Relaxed point defects in SrZr4N6 (Cmcm)

Each is one defect in a periodic cell, named by the atoms that it adds and removes. Nearby atoms may have rearranged, and its site needn't be the most stable one. Unless it was free, the lattice is the bulk crystal's, which may come from another functional.

Zr in place of one N atom (N59Sr10Zr41, charge +2, atomic moments summing to 0.6 μB), loosely relaxed in r2SCAN:
110
Lattice="-8.1127 -5.4023 0 8.1127 -5.4023 0 0 0 16.8536" pbc="T T T"
N -6.479 -5.364 0.034
N 6.477 -5.36 0.031
Zr -1.752 -3.945 0.561
Zr 1.751 -3.947 0.556
Zr -4.88 -3.85 0.72
Zr 4.885 -3.847 0.722
Zr 0.005 -9.306 0.786
N -3.318 -2.389 1.303
N 3.321 -2.389 1.293
N -1.61 -7.813 1.357
N 1.606 -7.813 1.359
Zr -6.323 -6.282 2.217
Zr 6.325 -6.284 2.219
Zr -3.197 -6.47 2.293
Zr 3.203 -6.478 2.29
Zr 0.003 -6.389 2.332
N 0 -10.487 2.493
N -4.812 -4.994 2.523
N 4.813 -4.996 2.521
N -1.465 -4.794 2.538
N 1.457 -4.785 2.543
Zr 0.004 -3.087 2.727
N -1.445 -2.011 4.042
N 1.444 -2.008 4.039
Sr -1.607 -9.074 4.226
Sr 1.605 -9.074 4.224
N -3.263 -7.193 4.166
N 3.258 -7.19 4.166
Sr 3.248 -3.754 4.184
Sr -3.251 -3.749 4.181
N -0.002 -7.11 4.256
Sr -0.004 -4.125 4.948
N -0.001 -10.61 5.844
N -4.924 -5.187 5.862
N 4.922 -5.188 5.863
Zr -1.603 -1.178 6.005
Zr 1.603 -1.177 6.004
Zr -3.29 -6.544 6.11
Zr 3.288 -6.544 6.111
N -1.677 -5.26 6.078
N 1.675 -5.259 6.076
Zr 0 -6.694 6.271
N -1.602 -8.055 7.08
N 1.604 -8.055 7.079
N 0.001 -2.652 7.059
N -3.247 -2.616 7.062
N 3.248 -2.616 7.061
Zr -4.896 -4.041 7.62
Zr 4.894 -4.041 7.62
Zr -0.002 -9.53 7.65
Zr 1.674 -4.036 7.748
Zr -1.678 -4.037 7.75
N -6.504 -5.49 8.384
N 6.504 -5.49 8.384
N -3.29 -5.457 8.451
N 0 -5.489 8.484
N 3.29 -5.457 8.452
Zr -4.857 -6.86 9.227
Zr 4.857 -6.86 9.227
Zr 0 -1.489 9.231
Zr -1.617 -6.89 9.267
Zr 1.617 -6.888 9.266
N -3.24 -8.316 9.742
N 3.239 -8.316 9.743
N 0 -8.321 9.766
N -1.623 -2.912 9.755
N 1.623 -2.912 9.755
Zr -6.498 -4.337 10.779
Zr -3.265 -4.332 10.762
Zr -0.001 -4.345 10.781
Zr 3.262 -4.333 10.761
Zr 6.496 -4.337 10.78
N 0.001 -0.328 10.942
N -4.88 -5.722 10.951
N -1.634 -5.723 10.962
N 1.635 -5.723 10.962
N 4.881 -5.723 10.951
N -1.617 -8.955 12.631
N 1.621 -8.953 12.631
Sr -3.24 -7.048 12.647
Sr 3.24 -7.047 12.645
N -3.247 -3.524 12.605
N 0.002 -3.537 12.623
N 3.251 -3.525 12.604
Sr 0 -7.054 12.653
Sr -1.62 -1.64 12.652
Sr 1.621 -1.64 12.652
N -4.86 -5.656 14.301
N -1.628 -5.654 14.297
N 1.63 -5.656 14.296
N 4.861 -5.657 14.303
N 0.002 -0.279 14.334
Zr -1.622 -9.647 14.521
Zr 1.623 -9.649 14.519
Zr -3.268 -4.263 14.466
Zr 0.002 -4.273 14.5
Zr 3.269 -4.262 14.466
N -3.239 -8.266 15.492
N 0 -8.269 15.494
N 3.241 -8.265 15.495
N -1.616 -2.824 15.519
N 1.617 -2.827 15.516
Zr -1.582 -6.753 16.033
Zr 1.582 -6.757 16.03
Zr -4.832 -6.74 16.042
Zr 4.837 -6.742 16.039
Zr 0.001 -1.335 16.037
N 0.003 -5.367 16.779
N -3.244 -5.348 16.833
N 3.242 -5.348 16.835

Zr in place of one N atom (N59Sr10Zr41, charge +4, atomic moments summing to 0.4 μB), loosely relaxed in r2SCAN:
110
Lattice="-8.1127 -5.4023 0 8.1127 -5.4023 0 0 0 16.8536" pbc="T T T"
N -3.256 -5.455 0.029
N -6.473 -5.427 0.007
N 3.263 -5.449 0.025
N 6.482 -5.424 0.005
Zr 4.89 -4.091 0.849
Zr -0.001 -9.471 0.853
Zr -4.889 -4.09 0.853
Zr -1.691 -3.906 0.882
Zr 1.699 -3.907 0.875
N 1.642 -7.955 1.388
N -1.633 -7.949 1.39
N -3.206 -2.577 1.399
N 0.001 -2.571 1.363
N 3.21 -2.57 1.4
Zr -0.001 -6.588 2.432
Zr -3.244 -6.541 2.405
Zr 3.245 -6.539 2.407
Zr -1.614 -1.107 2.429
Zr 1.621 -1.109 2.427
N -1.588 -5.155 2.496
N 1.589 -5.16 2.489
N 0.002 -10.551 2.602
N 4.865 -5.152 2.587
N -4.863 -5.148 2.59
Sr 0.002 -3.752 4.197
Sr -3.242 -3.742 4.237
Sr 3.247 -3.741 4.238
Sr -1.623 -9.141 4.273
Sr 1.628 -9.141 4.272
N -3.246 -7.258 4.258
N 0.001 -7.259 4.273
N 3.247 -7.257 4.259
N -1.617 -1.859 4.274
N 1.619 -1.859 4.272
N 0.002 -10.462 5.942
N -4.879 -5.061 5.923
N -1.634 -5.056 5.901
N 1.639 -5.056 5.901
N 4.884 -5.061 5.923
Zr -6.497 -6.445 6.111
Zr -3.266 -6.444 6.107
Zr 0.004 -6.409 6.124
Zr 3.275 -6.444 6.107
Zr 6.505 -6.445 6.113
N -1.622 -7.866 7.108
N 1.629 -7.865 7.108
N -3.238 -2.464 7.129
N 0.003 -2.454 7.12
N 3.245 -2.464 7.128
Zr 0.003 -9.28 7.649
Zr -4.849 -3.921 7.643
Zr -1.612 -3.884 7.598
Zr 1.618 -3.882 7.597
Zr 4.856 -3.92 7.644
N -3.287 -5.327 8.408
N 0.003 -5.291 8.357
N 3.294 -5.327 8.409
N -6.497 -5.287 8.498
N 6.504 -5.287 8.499
Zr -1.705 -6.737 9.076
Zr 1.715 -6.735 9.074
Zr -4.899 -6.742 9.241
Zr 4.908 -6.741 9.243
Zr 0.005 -1.25 9.215
N -3.247 -8.165 9.802
N 0.002 -8.153 9.758
N 3.253 -8.164 9.802
N -1.602 -2.728 9.786
N 1.607 -2.727 9.785
Zr 0.004 -4.082 10.58
Zr -1.608 -9.617 10.829
Zr 1.616 -9.616 10.83
N -1.672 -5.513 10.771
N 1.681 -5.511 10.771
Zr -3.284 -4.232 10.757
Zr 3.293 -4.232 10.759
N -4.916 -5.591 11.002
N 4.925 -5.591 11.003
N 0.004 -0.163 11.022
Sr 0.007 -6.745 11.725
N 0.007 -3.617 12.592
Sr -1.615 -1.691 12.616
Sr 1.621 -1.689 12.614
Sr -3.259 -7.012 12.661
Sr 3.268 -7.018 12.663
N -3.257 -3.605 12.721
N 3.269 -3.598 12.722
N -1.44 -8.742 12.835
N 1.451 -8.745 12.832
Zr 0.002 -7.478 14.017
N -4.858 -5.774 14.344
N 4.865 -5.777 14.34
N -1.473 -5.925 14.409
N 1.479 -5.928 14.405
N 0.003 -0.362 14.359
Zr 0.004 -4.263 14.476
Zr -6.408 -4.484 14.61
Zr 6.416 -4.484 14.611
Zr -3.201 -4.315 14.59
Zr 3.211 -4.318 14.589
N -1.615 -3.01 15.53
N 1.619 -3.01 15.536
N -3.276 -8.357 15.603
N 3.278 -8.354 15.601
N 0.003 -8.38 15.734
Zr -4.95 -6.887 16.108
Zr 4.955 -6.881 16.107
Zr 0.002 -1.475 16.124
Zr -1.886 -6.942 16.303
Zr 1.89 -6.937 16.302

Zr in place of one N atom (N59Sr10Zr41, charge +6, atomic moments summing to 0.4 μB), loosely relaxed in r2SCAN:
110
Lattice="-8.1127 -5.4023 0 8.1127 -5.4023 0 0 0 16.8536" pbc="T T T"
N 6.486 -5.412 0
N -3.257 -5.433 0.072
Zr -0.021 -9.425 0.746
Zr -4.903 -3.974 0.741
Zr -1.666 -3.892 0.707
Zr 1.674 -3.923 0.732
Zr 4.883 -4.026 0.753
N -1.596 -7.925 1.264
N 1.614 -7.921 1.271
N -0.007 -2.554 1.34
N 3.256 -2.533 1.335
N -3.232 -2.572 1.351
Zr 0.124 -6.419 1.737
Zr -3.388 -6.467 2.048
Zr 3.241 -6.49 2.334
Zr -1.635 -1.129 2.291
Zr 1.577 -1.073 2.318
N -0.021 -10.513 2.513
N -4.882 -5.109 2.501
N 1.574 -5.14 2.482
N 4.855 -5.124 2.516
N -1.581 -5.192 2.564
Sr -1.665 -9.452 4.213
Sr 1.567 -9.153 4.213
N -3.057 -7.177 4.213
N 3.142 -7.244 4.213
Zr -1.335 -6.338 4.213
Sr -3.317 -3.683 4.213
Sr 3.277 -3.689 4.213
Sr 0.086 -3.605 4.213
N -1.64 -1.795 4.213
N 1.672 -1.788 4.213
N -0.021 -10.513 5.914
N -1.581 -5.193 5.862
N -4.882 -5.109 5.925
N 1.574 -5.14 5.944
N 4.855 -5.124 5.911
Zr 3.241 -6.49 6.092
Zr -1.635 -1.129 6.135
Zr 1.577 -1.074 6.108
Zr -3.388 -6.467 6.378
Zr 0.124 -6.419 6.689
N -3.232 -2.572 7.076
N -0.007 -2.554 7.087
N 3.256 -2.533 7.091
N -1.595 -7.925 7.162
N 1.614 -7.921 7.155
Zr -0.021 -9.425 7.68
Zr -4.903 -3.974 7.685
Zr 4.884 -4.026 7.673
Zr -1.666 -3.892 7.719
Zr 1.674 -3.924 7.694
N -6.502 -5.41 8.437
N -3.257 -5.433 8.355
N 6.487 -5.412 8.426
N 0.031 -5.422 8.45
N 3.276 -5.399 8.452
Zr 0.004 -1.434 9.239
Zr -1.648 -6.909 9.33
Zr -4.893 -6.841 9.289
Zr 4.865 -6.815 9.25
Zr 1.682 -6.874 9.353
N -1.62 -2.903 9.703
N 1.625 -2.879 9.739
N -3.248 -8.276 9.79
N 0.005 -8.28 9.819
N 3.258 -8.28 9.77
Zr -6.507 -4.334 10.793
Zr -3.249 -4.303 10.794
Zr 0.009 -4.314 10.797
Zr 3.27 -4.314 10.791
Zr 6.501 -4.337 10.798
N -4.847 -5.69 10.961
N -1.618 -5.675 10.957
N 1.624 -5.68 10.99
N 4.873 -5.713 10.968
N 0.003 -0.319 10.962
N -1.621 -8.964 12.64
N 1.634 -8.962 12.64
Sr -3.238 -7.065 12.64
Sr 0 -7.083 12.64
Sr 3.255 -7.066 12.64
N -3.23 -3.542 12.64
N 0.001 -3.531 12.64
N 3.256 -3.54 12.64
Sr -1.618 -1.653 12.64
Sr 1.63 -1.663 12.639
N -4.847 -5.691 14.319
N -1.619 -5.675 14.323
N 1.624 -5.68 14.29
N 4.873 -5.713 14.311
N 0.003 -0.319 14.318
Zr -6.507 -4.334 14.487
Zr -3.249 -4.303 14.485
Zr 0.009 -4.314 14.483
Zr 3.27 -4.315 14.489
Zr 6.501 -4.338 14.481
N -3.248 -8.276 15.49
N 0.005 -8.28 15.46
N 3.258 -8.28 15.51
N 1.625 -2.879 15.541
N -1.62 -2.903 15.576
Zr -1.648 -6.909 15.95
Zr 1.682 -6.874 15.927
Zr -4.893 -6.842 15.991
Zr 4.865 -6.815 16.03
Zr 0.004 -1.435 16.041
N -6.502 -5.41 16.843
N 0.031 -5.422 16.829
N 3.276 -5.399 16.828

Zr in place of one Sr atom (N120Sr19Zr81, charge +2), relaxed in r2SCAN:
220
Lattice="6.4902 10.8046 0 9.7353 -10.8046 0 4.8676 -5.4023 -16.8536" pbc="T T T"
N 11.379 -10.799 -16.809
N 14.602 -10.795 -16.82
N 17.827 -10.797 -16.812
N 6.489 -5.387 -16.842
N 9.742 -5.395 -16.834
N 12.987 -5.42 -16.799
N 16.219 -5.421 -16.799
N 19.465 -5.389 -16.83
N 11.356 0.006 -16.844
N 14.605 0.005 -16.841
Zr 9.734 -9.372 -16.055
Zr 9.736 1.432 -16.057
Zr 12.98 1.434 -16.05
Zr 14.603 -14.765 -16.044
Zr 12.98 -9.375 -16.044
Zr 16.226 -9.374 -16.044
Zr 8.115 -3.966 -16.049
Zr 11.357 -3.976 -16.04
Zr 14.603 -3.977 -16.036
Zr 17.845 -3.971 -16.038
N 12.971 -13.324 -15.491
N 8.118 -7.936 -15.508
N 11.365 -7.936 -15.503
N 14.603 -7.941 -15.48
N 17.841 -7.936 -15.503
N 6.493 -2.511 -15.498
N 9.731 -2.533 -15.494
N 12.983 -2.548 -15.496
N 16.23 -2.54 -15.486
N 11.351 2.869 -15.507
Zr 11.372 -11.878 -14.509
Zr 14.603 -11.868 -14.472
Zr 6.491 -6.485 -14.515
Zr 9.732 -6.493 -14.518
Zr 12.985 -6.512 -14.53
Zr 16.22 -6.51 -14.53
Zr 8.1 -1.076 -14.51
Zr 11.352 -1.087 -14.511
Zr 14.605 -1.084 -14.513
Zr 9.739 4.311 -14.52
N 9.742 -10.514 -14.324
N 14.603 -5.153 -14.287
N 4.864 -5.108 -14.321
N 8.117 -5.109 -14.321
N 11.394 -5.139 -14.299
N 17.81 -5.139 -14.299
N 9.729 0.291 -14.325
N 12.978 0.295 -14.322
N 13.043 -10.428 -14.224
N 16.162 -10.427 -14.223
N 14.599 -12.692 -12.64
Sr 11.313 -9.171 -12.64
Zr 14.606 -9.01 -12.64
N 13.169 -7.51 -12.64
N 16.039 -7.512 -12.64
N 9.761 -7.238 -12.64
Sr 19.465 -3.754 -12.64
Sr 6.494 -3.746 -12.641
Sr 9.73 -3.736 -12.641
Sr 12.983 -3.716 -12.64
Sr 16.227 -3.709 -12.64
N 8.102 -1.826 -12.64
N 11.352 -1.847 -12.64
N 14.604 -1.837 -12.64
N 17.861 -1.825 -12.64
Sr 8.16 1.633 -12.641
Sr 11.363 1.67 -12.64
Sr 14.597 1.669 -12.641
N 9.709 3.569 -12.64
N 12.98 3.562 -12.64
N 13.043 -10.428 -11.057
N 6.427 0.378 -11.058
N 9.742 -10.514 -10.956
N 14.604 -5.153 -10.993
N 4.864 -5.109 -10.959
N 8.117 -5.11 -10.96
N 11.395 -5.139 -10.982
N 17.811 -5.139 -10.981
N 9.729 0.291 -10.956
N 12.979 0.295 -10.959
Zr 11.373 -11.879 -10.77
Zr 6.491 -6.485 -10.765
Zr 9.733 -6.493 -10.762
Zr 12.986 -6.512 -10.75
Zr 16.221 -6.51 -10.75
Zr 4.869 -1.063 -10.808
Zr 8.1 -1.075 -10.771
Zr 11.353 -1.087 -10.769
Zr 14.605 -1.084 -10.767
Zr 9.739 4.311 -10.759
N 8.118 -7.936 -9.773
N 11.365 -7.936 -9.777
N 14.603 -7.941 -9.801
N 3.236 -2.519 -9.789
N 6.493 -2.512 -9.783
N 9.731 -2.533 -9.787
N 12.983 -2.548 -9.784
N 16.23 -2.54 -9.794
N 8.106 2.869 -9.778
N 11.351 2.869 -9.773
Zr 9.734 -9.373 -9.226
Zr 12.979 -9.375 -9.236
Zr 4.867 -3.96 -9.237
Zr 8.115 -3.966 -9.232
Zr 11.357 -3.976 -9.241
Zr 14.603 -3.978 -9.244
Zr 17.845 -3.972 -9.241
Zr 6.491 1.431 -9.236
Zr 9.736 1.431 -9.224
Zr 12.979 1.434 -9.231
N 11.379 -10.799 -8.471
N 12.987 -5.42 -8.481
N 16.219 -5.421 -8.481
N 4.867 0.01 -8.461
N 8.092 0.008 -8.469
N 6.489 -5.387 -8.438
N 9.741 -5.395 -8.447
N 11.356 0.006 -8.437
N 14.605 0.005 -8.44
N 9.729 5.415 -8.45
Zr 8.111 -6.817 -7.635
Zr 11.357 -6.823 -7.637
Zr 14.602 -6.821 -7.632
Zr 3.248 -1.417 -7.646
Zr 6.486 -1.417 -7.644
Zr 9.737 -1.423 -7.642
Zr 12.98 -1.416 -7.643
Zr 16.223 -1.423 -7.645
Zr 8.114 3.983 -7.639
Zr 11.36 3.99 -7.637
N 9.738 -8.255 -7.099
N 12.984 -8.259 -7.109
N 4.865 -2.851 -7.103
N 11.36 -2.859 -7.114
N 14.606 -2.865 -7.123
N 17.843 -2.859 -7.115
N 8.113 -2.849 -7.1
N 6.486 2.547 -7.107
N 9.732 2.552 -7.097
N 12.979 2.553 -7.095
Zr 11.36 -9.697 -6.089
Zr 6.49 -4.294 -6.094
Zr 9.736 -4.295 -6.093
Zr 12.979 -4.29 -6.091
Zr 16.225 -4.29 -6.093
Zr 4.866 1.107 -6.091
Zr 8.108 1.109 -6.089
Zr 11.357 1.106 -6.094
Zr 14.604 1.106 -6.093
Zr 9.732 6.512 -6.097
N 8.115 -5.675 -5.908
N 11.365 -5.676 -5.913
N 14.602 -5.679 -5.917
N 3.245 -0.278 -5.914
N 6.489 -0.273 -5.912
N 9.728 -0.274 -5.918
N 12.98 -0.279 -5.911
N 16.231 -0.28 -5.92
N 8.106 5.129 -5.915
N 11.354 5.131 -5.909
N 8.111 -8.949 -4.213
N 11.36 -8.945 -4.214
Sr 6.491 -7.041 -4.215
Sr 9.735 -7.042 -4.212
Sr 12.98 -7.04 -4.207
N 3.243 -3.547 -4.214
N 6.492 -3.542 -4.213
N 9.738 -3.541 -4.215
N 12.98 -3.539 -4.217
Sr 1.624 -1.639 -4.211
Sr 4.868 -1.64 -4.214
Sr 8.113 -1.638 -4.219
Sr 11.356 -1.634 -4.214
Sr 14.603 -1.634 -4.209
N 4.87 1.861 -4.213
N 8.112 1.862 -4.209
N 11.355 1.857 -4.21
Sr 6.488 3.768 -4.212
Sr 9.736 3.768 -4.218
N 6.487 7.26 -4.216
N 8.113 -5.68 -2.513
N 11.357 -5.675 -2.515
N 3.247 -0.273 -2.518
N 6.498 -0.274 -2.513
N 9.735 -0.276 -2.51
N 12.974 -0.274 -2.511
N 16.222 -0.272 -2.518
N 4.86 5.128 -2.509
N 8.113 5.123 -2.516
N 11.364 5.122 -2.507
Zr 11.358 -9.696 -2.333
Zr 6.494 -4.294 -2.339
Zr 9.734 -4.295 -2.337
Zr 12.976 -4.292 -2.338
Zr 4.869 1.107 -2.334
Zr 8.112 1.112 -2.335
Zr 11.358 1.113 -2.334
Zr 14.601 1.109 -2.331
Zr 6.49 6.508 -2.333
Zr 9.737 6.508 -2.335
N 9.733 -8.253 -1.324
N 4.871 -2.853 -1.328
N 8.117 -2.857 -1.318
N 11.354 -2.855 -1.319
N 14.6 -2.85 -1.33
N 6.492 2.543 -1.313
N 9.738 2.538 -1.304
N 12.976 2.543 -1.311
N 3.246 2.553 -1.327
N 8.112 7.956 -1.332
Zr 8.116 -6.819 -0.781
Zr 11.354 -6.819 -0.783
Zr 3.243 -1.415 -0.792
Zr 6.489 -1.421 -0.789
Zr 9.734 -1.419 -0.795
Zr 12.982 -1.419 -0.787
Zr 4.87 3.98 -0.786
Zr 8.113 3.986 -0.784
Zr 11.355 3.979 -0.781
Zr 6.492 9.393 -0.789

Sr in place of one Zr atom (N120Sr21Zr79, charge -2), relaxed in r2SCAN:
220
Lattice="6.4902 10.8046 0 9.7353 -10.8046 0 4.8676 -5.4023 -16.8536" pbc="T T T"
N 14.595 -10.793 -16.85
Zr 9.738 -9.361 -16.069
Zr 12.975 -9.352 -16.071
Zr 16.229 -9.346 -16.073
Zr 11.357 -3.964 -16.068
Zr 14.604 -3.965 -16.069
Zr 8.121 -3.948 -16.056
Zr 17.84 -3.946 -16.056
Zr 9.729 1.445 -16.06
Zr 12.988 1.448 -16.059
Sr 14.603 -14.726 -16.038
N 12.786 -13.175 -15.533
N 8.136 -7.95 -15.524
N 11.362 -7.916 -15.523
N 14.596 -7.915 -15.527
N 17.821 -7.948 -15.522
N 9.77 -2.517 -15.519
N 12.981 -2.522 -15.525
N 16.191 -2.519 -15.52
N 6.683 -2.369 -15.535
N 11.365 2.867 -15.512
Zr 11.364 -11.871 -14.523
Zr 14.602 -11.829 -14.537
Zr 6.474 -6.498 -14.479
Zr 9.726 -6.481 -14.528
Zr 12.979 -6.48 -14.529
Zr 16.234 -6.478 -14.529
Zr 8.107 -1.067 -14.524
Zr 11.357 -1.081 -14.532
Zr 14.608 -1.084 -14.533
Zr 9.754 4.308 -14.478
N 9.709 -10.487 -14.334
N 12.986 -10.46 -14.316
N 16.214 -10.469 -14.32
N 8.115 -5.091 -14.321
N 11.358 -5.101 -14.329
N 14.602 -5.1 -14.329
N 17.848 -5.091 -14.321
N 9.766 0.321 -14.331
N 12.984 0.299 -14.336
N 4.868 -5.292 -14.1
N 14.602 -12.648 -12.669
Sr 11.356 -9.136 -12.651
Sr 9.736 -3.734 -12.653
Sr 12.98 -3.738 -12.652
Sr 16.226 -3.736 -12.651
Sr 14.617 1.64 -12.653
Sr 14.602 -9.119 -12.641
N 9.736 -7.241 -12.645
N 12.976 -7.233 -12.642
N 16.226 -7.233 -12.643
Sr 6.498 -3.742 -12.627
Sr 19.462 -3.741 -12.627
N 8.12 -1.829 -12.631
N 11.362 -1.838 -12.642
N 14.6 -1.839 -12.642
N 17.839 -1.832 -12.631
Sr 8.1 1.647 -12.646
Sr 11.36 1.642 -12.638
N 9.712 3.5 -12.597
N 13.007 3.501 -12.597
N 9.734 -10.508 -10.952
N 12.985 -10.507 -10.959
N 8.115 -5.11 -10.952
N 11.357 -5.105 -10.956
N 14.604 -5.104 -10.956
N 17.849 -5.109 -10.952
N 6.486 0.294 -10.954
N 4.869 -5.12 -10.94
N 9.739 0.291 -10.946
N 12.982 0.288 -10.948
Zr 11.357 -11.891 -10.769
Zr 6.493 -6.509 -10.765
Zr 9.735 -6.491 -10.773
Zr 12.98 -6.487 -10.769
Zr 16.228 -6.488 -10.77
Zr 4.868 -1.09 -10.789
Zr 8.115 -1.091 -10.765
Zr 11.359 -1.095 -10.769
Zr 14.604 -1.092 -10.77
Zr 9.736 4.296 -10.765
N 8.118 -7.938 -9.753
N 11.359 -7.934 -9.768
N 14.602 -7.934 -9.769
N 3.246 -2.536 -9.773
N 6.49 -2.537 -9.771
N 9.736 -2.536 -9.762
N 12.981 -2.536 -9.764
N 16.225 -2.534 -9.765
N 8.108 2.867 -9.754
N 11.359 2.862 -9.75
Zr 9.735 -9.368 -9.225
Zr 12.981 -9.371 -9.228
Zr 4.868 -3.971 -9.227
Zr 8.113 -3.973 -9.223
Zr 11.358 -3.97 -9.223
Zr 14.604 -3.968 -9.224
Zr 17.849 -3.969 -9.226
Zr 6.49 1.435 -9.225
Zr 9.736 1.43 -9.22
Zr 12.981 1.43 -9.222
N 11.361 -10.793 -8.428
N 6.493 -5.39 -8.417
N 9.737 -5.392 -8.424
N 12.98 -5.392 -8.429
N 16.225 -5.39 -8.427
N 4.867 0.01 -8.43
N 8.111 0.011 -8.424
N 11.358 0.009 -8.423
N 14.604 0.009 -8.425
N 9.733 5.415 -8.417
Zr 8.113 -6.815 -7.626
Zr 11.358 -6.814 -7.627
Zr 14.603 -6.812 -7.63
Zr 3.248 -1.411 -7.634
Zr 6.489 -1.412 -7.633
Zr 9.735 -1.415 -7.627
Zr 12.981 -1.412 -7.629
Zr 16.227 -1.412 -7.631
Zr 8.114 3.992 -7.629
Zr 11.359 3.991 -7.628
N 9.738 -8.252 -7.092
N 12.982 -8.249 -7.093
N 4.867 -2.845 -7.091
N 8.112 -2.847 -7.091
N 11.359 -2.848 -7.09
N 14.604 -2.847 -7.092
N 17.849 -2.846 -7.093
N 6.488 2.556 -7.091
N 9.734 2.557 -7.086
N 12.982 2.555 -7.088
Zr 11.358 -9.695 -6.093
Zr 6.49 -4.29 -6.086
Zr 9.734 -4.297 -6.081
Zr 12.98 -4.287 -6.083
Zr 16.225 -4.287 -6.085
Zr 4.868 1.114 -6.089
Zr 8.111 1.113 -6.088
Zr 11.358 1.112 -6.087
Zr 14.603 1.11 -6.091
Zr 9.735 6.516 -6.089
N 8.113 -5.677 -5.895
N 11.36 -5.676 -5.897
N 14.603 -5.673 -5.9
N 3.247 -0.273 -5.905
N 6.489 -0.272 -5.903
N 9.733 -0.272 -5.9
N 12.98 -0.273 -5.901
N 16.227 -0.275 -5.9
N 8.11 5.133 -5.899
N 11.356 5.131 -5.897
N 8.104 -8.946 -4.225
N 11.37 -8.946 -4.226
Sr 9.736 -7.052 -4.171
Sr 6.493 -7.036 -4.207
Sr 12.979 -7.037 -4.207
N 3.243 -3.531 -4.22
N 6.49 -3.53 -4.223
N 9.734 -3.529 -4.222
N 12.985 -3.526 -4.22
Sr 1.625 -1.631 -4.205
Sr 4.87 -1.639 -4.213
Sr 8.111 -1.637 -4.21
Sr 11.355 -1.639 -4.212
Sr 14.605 -1.632 -4.201
N 4.872 1.875 -4.225
N 8.111 1.871 -4.22
N 11.355 1.875 -4.223
Sr 6.491 3.772 -4.206
Sr 9.734 3.767 -4.21
N 6.493 7.276 -4.217
N 3.265 -0.27 -2.557
N 12.962 -0.27 -2.557
N 8.103 -5.65 -2.539
N 11.369 -5.65 -2.539
N 6.495 -0.27 -2.542
N 9.729 -0.27 -2.541
N 16.227 -0.252 -2.507
N 4.871 5.129 -2.539
N 8.114 5.129 -2.538
N 11.354 5.126 -2.541
Zr 11.368 -9.69 -2.338
Zr 6.485 -4.288 -2.333
Zr 9.738 -4.288 -2.338
Zr 12.984 -4.29 -2.331
Zr 4.868 1.111 -2.343
Zr 8.113 1.112 -2.338
Zr 11.358 1.11 -2.342
Zr 14.596 1.115 -2.338
Zr 6.493 6.525 -2.329
Zr 9.733 6.514 -2.337
N 9.737 -8.152 -1.484
N 4.891 -2.86 -1.356
N 14.616 -2.853 -1.354
N 3.256 2.555 -1.361
N 6.495 2.557 -1.35
N 9.731 2.557 -1.35
N 12.97 2.552 -1.36
N 8.112 7.94 -1.351
N 11.328 -2.862 -1.349
N 8.111 -2.843 -1.349
Zr 8.111 -6.812 -0.799
Zr 11.36 -6.815 -0.798
Zr 3.237 -1.401 -0.803
Zr 6.486 -1.408 -0.806
Zr 9.736 -1.411 -0.805
Zr 12.991 -1.398 -0.803
Zr 4.874 4.002 -0.803
Zr 8.112 3.997 -0.8
Zr 11.353 3.999 -0.804
Zr 6.49 9.412 -0.765
N 6.475 -5.356 -0.02
N 13.001 -5.352 -0.02
N 1.742 -0.09 -0.034
N 14.487 -0.092 -0.033
N 4.892 0.018 -0.01
N 8.112 0.017 -0.01
N 11.333 0.018 -0.01
N 6.494 5.414 -0.015
N 9.735 5.413 -0.017
